Relaxed structures: Ia-3 In2O3(100) on P41212 SiO2(001)

1 cell of In2O3(100) on 4 of SiO2(001), with [010] along [100]; the film is strained by −2.4% and −2.4% in the plane and +2.4% along its normal. The learned potential PET-MAD placed the film on the substrate, for up to three pairs of terminations. DFT then relaxed up to 6 Å on each side of the interface, with the rest of the substrate held and the rest of the film rigid, and the same atoms of each slab alone.

The interface (In64O184Si44), relaxed in r2SCAN+rVV10:
292
Lattice="9.9073 0 0 0 9.9073 0 0 0 56" pbc="T T F"
O 4.165 1.311 6.97
O 9.119 1.311 6.97
O 4.165 6.264 6.97
O 9.119 6.264 6.97
Si 0.475 0.944 7.715
Si 5.429 0.944 7.715
Si 0.475 5.897 7.715
Si 5.429 5.897 7.715
O 1.103 4.433 7.882
O 6.056 4.433 7.882
O 1.103 9.386 7.882
O 6.056 9.386 7.882
O 1.343 1.916 8.65
O 6.297 1.916 8.65
O 1.343 6.87 8.65
O 6.297 6.87 8.65
Si 1.529 3.457 9.1
Si 6.483 3.457 9.1
Si 1.529 8.41 9.1
Si 6.483 8.41 9.1
O 3.064 3.669 9.537
O 8.017 3.669 9.537
O 3.064 8.622 9.537
O 8.017 8.622 9.537
O 0.587 3.775 10.379
O 5.54 3.775 10.379
O 0.587 8.728 10.379
O 5.54 8.728 10.379
Si 4 3.99 10.813
Si 8.954 3.99 10.813
Si 4 8.944 10.813
Si 8.954 8.944 10.813
O 3.791 0.576 11.251
O 8.744 0.576 11.251
O 3.791 5.53 11.251
O 8.744 5.53 11.251
O 3.651 3.046 12.071
O 8.605 3.046 12.071
O 3.651 7.999 12.071
O 8.605 7.999 12.071
Si 3.441 1.513 12.52
Si 8.395 1.513 12.52
Si 3.441 6.466 12.52
Si 8.395 6.466 12.52
O 1.908 1.303 12.97
O 6.862 1.303 12.97
O 1.908 6.256 12.97
O 6.862 6.256 12.97
O 4.385 1.174 13.784
O 9.338 1.174 13.784
O 4.385 6.128 13.784
O 9.338 6.128 13.784
Si 0.964 0.964 14.234
Si 5.918 0.964 14.234
Si 0.964 5.918 14.234
Si 5.918 5.918 14.234
O 1.174 4.385 14.684
O 6.128 4.385 14.684
O 1.174 9.338 14.684
O 6.128 9.338 14.684
O 1.303 1.908 15.498
O 6.256 1.908 15.498
O 1.303 6.862 15.498
O 6.256 6.862 15.498
Si 1.513 3.441 15.948
Si 6.466 3.441 15.948
Si 1.513 8.395 15.948
Si 6.466 8.395 15.948
O 3.046 3.651 16.398
O 7.999 3.651 16.398
O 3.046 8.605 16.398
O 7.999 8.605 16.398
O 0.569 3.779 17.212
O 5.523 3.779 17.212
O 0.569 8.733 17.212
O 5.523 8.733 17.212
Si 3.989 3.989 17.662
Si 8.943 3.989 17.662
Si 3.989 8.943 17.662
Si 8.943 8.943 17.662
O 3.779 0.569 18.112
O 8.733 0.569 18.112
O 3.779 5.523 18.112
O 8.733 5.523 18.112
O 3.651 3.046 18.926
O 8.605 3.046 18.926
O 3.651 7.999 18.926
O 8.605 7.999 18.926
Si 3.441 1.513 19.376
Si 8.395 1.513 19.376
Si 3.441 6.466 19.376
Si 8.395 6.466 19.376
O 6.842 1.338 19.747
O 1.923 1.008 19.77
O 1.897 6.306 19.783
O 6.894 6.224 19.915
O 9.338 1.221 20.639
O 4.401 6.104 20.633
O 4.367 1.271 20.658
O 9.381 6.22 20.652
Si 5.916 1.036 21.036
Si 0.96 1.001 21.056
Si 1.008 6.004 21.093
Si 5.921 5.952 21.198
O 6.083 9.379 21.378
O 1.246 4.497 21.558
O 6.19 4.485 21.799
O 0.715 9.48 21.952
O 1.588 1.987 22.1
O 6.363 1.929 22.277
O 1.496 6.997 22.296
O 6.188 7.014 22.393
Si 1.684 3.475 22.731
Si 6.436 8.569 22.728
Si 6.52 3.398 22.968
Si 1.627 8.42 23.002
O 8.036 8.789 23.007
O 3.216 3.663 23.122
O 3.08 8.95 23.299
Si 9.354 9.595 23.343
O 8.036 3.542 23.467
O 9.22 1.225 23.561
O 0.647 3.519 23.943
O 5.574 9.111 23.967
O 3.963 1.351 24.219
O 5.518 3.489 24.214
O 0.518 8.693 24.172
Si 9.173 2.731 24.312
Si 3.982 2.991 24.429
Si 4.103 9.667 24.435
O 3.25 3.477 25.714
O 8.993 2.48 25.823
O 3.757 9.148 25.898
In 2.837 4.539 27.391
In 2.461 9.807 27.435
In 9.732 2.676 27.722
O 3.175 6.517 27.786
In 4.943 7.685 27.756
O 1.775 1.717 27.937
O 6.383 9.086 28.333
O 8.226 3.929 28.45
O 1.054 8.731 28.377
O 1.178 4.137 28.585
O 9.096 6.94 28.598
O 4.078 3.572 28.691
O 5.992 6.295 28.805
O 8.777 1.252 28.876
O 3.697 8.964 28.89
In 9.42 5.23 29.631
In 7.496 7.644 29.612
In 2.235 7.462 29.655
In 0.227 0.066 29.841
In 2.489 2.669 29.821
In 5.275 0.021 29.919
In 7.58 2.636 29.923
In 4.771 5.105 29.949
O 3.779 1.185 30.797
O 1.127 6.056 30.793
O 6.19 3.97 30.905
O 8.665 9.004 30.89
O 6.493 1.297 31.139
O 1.097 1.649 31.086
O 3.783 6.644 31.061
O 8.944 3.618 31.207
O 6.017 8.448 31.198
O 1.496 8.794 31.232
O 3.412 3.899 31.326
O 8.258 6.306 31.251
In 9.833 7.505 32.036
In 4.942 2.586 32.073
In 2.444 0.411 32.368
In 7.475 4.776 32.419
In 2.424 5.415 32.382
In 7.391 9.669 32.418
In 0.002 2.586 32.731
In 4.91 7.518 32.714
O 8.318 1.288 33.545
O 1.523 3.88 33.545
O 6.48 6.243 33.543
O 3.365 8.829 33.544
O 3.848 1.643 33.616
O 5.995 3.522 33.616
O 1.039 6.591 33.617
O 8.809 8.48 33.618
O 1.144 1.168 33.968
O 8.701 3.997 33.969
O 3.753 6.124 33.968
O 6.09 8.949 33.969
In 4.579 0.109 34.987
In 9.533 0.111 34.988
In 2.447 2.584 34.986
In 7.399 2.583 34.987
In 0.313 5.056 34.987
In 5.265 5.056 34.986
In 2.444 7.537 34.987
In 7.4 7.536 34.986
O 6.096 1.169 36.004
O 3.748 3.998 36.005
O 8.707 6.122 36.004
O 1.136 8.949 36.005
O 3.368 1.288 36.429
O 8.802 1.645 36.356
O 1.044 3.52 36.357
O 6.478 3.881 36.428
O 1.526 6.242 36.429
O 5.992 6.593 36.355
O 3.852 8.48 36.356
O 8.319 8.829 36.429
In 4.924 2.584 37.245
In 9.876 7.535 37.244
In 7.402 0.44 37.586
In 2.443 4.724 37.588
In 7.403 5.395 37.583
In 2.443 9.678 37.584
In 9.875 2.583 37.928
In 4.923 7.535 37.926
O 1.527 1.289 38.74
O 8.319 3.876 38.742
O 3.365 6.242 38.742
O 6.477 8.833 38.742
O 5.993 1.638 38.814
O 3.855 3.527 38.815
O 8.801 6.597 38.813
O 1.041 8.476 38.814
O 8.706 1.17 39.166
O 1.136 3.995 39.166
O 6.098 6.122 39.166
O 3.748 8.95 39.166
In 0.311 0.103 40.183
In 5.266 0.102 40.184
In 2.446 2.582 40.184
In 7.398 2.583 40.184
In 4.579 5.065 40.185
In 9.532 5.063 40.184
In 2.445 7.537 40.184
In 7.401 7.537 40.183
O 3.754 1.168 41.201
O 6.09 3.996 41.202
O 1.143 6.123 41.202
O 8.702 8.951 41.202
O 6.48 1.289 41.627
O 1.038 1.64 41.552
O 8.806 3.526 41.553
O 3.365 3.876 41.627
O 8.321 6.242 41.626
O 3.849 6.598 41.554
O 5.998 8.474 41.555
O 1.524 8.834 41.625
In 9.87 7.524 42.418
In 4.937 2.615 42.471
In 2.471 0.447 42.754
In 7.396 4.669 42.772
In 2.411 5.351 42.777
In 7.427 9.758 42.771
In 0.043 2.642 43.139
In 4.847 7.55 43.094
O 6.343 6.188 43.753
O 3.789 1.707 43.943
O 8.409 1.35 43.958
O 1.624 3.834 43.982
O 0.955 6.535 43.994
O 8.802 8.524 44.041
O 6.058 3.468 44.117
O 3.355 8.81 44.085
O 1.215 1.133 44.273
O 8.702 4.082 44.322
O 6.08 8.967 44.285
O 3.675 6.09 44.382
In 7.318 7.445 45.062
In 4.635 0.28 45.223
In 9.672 0.159 45.288
In 2.317 7.444 45.349
In 5.135 4.936 45.374
In 0.384 4.931 45.473
In 7.735 2.63 45.612
In 2.32 2.47 45.656
O 6.227 1.223 46.225
O 8.673 6.28 46.209
O 0.413 3.083 46.375
O 5.804 6.762 46.442
O 1.085 8.865 46.357
O 3.881 3.736 46.529
O 3.417 0.994 46.761
O 1.501 6.181 46.886
O 8.757 0.905 46.953
O 6.686 3.968 47.076
In 0.014 7.52 47.443
In 4.954 2.307 47.584
In 7.164 5.862 47.653
In 7.197 0.152 47.954
O 8.045 7.93 48.293
O 5.926 1.247 49.048
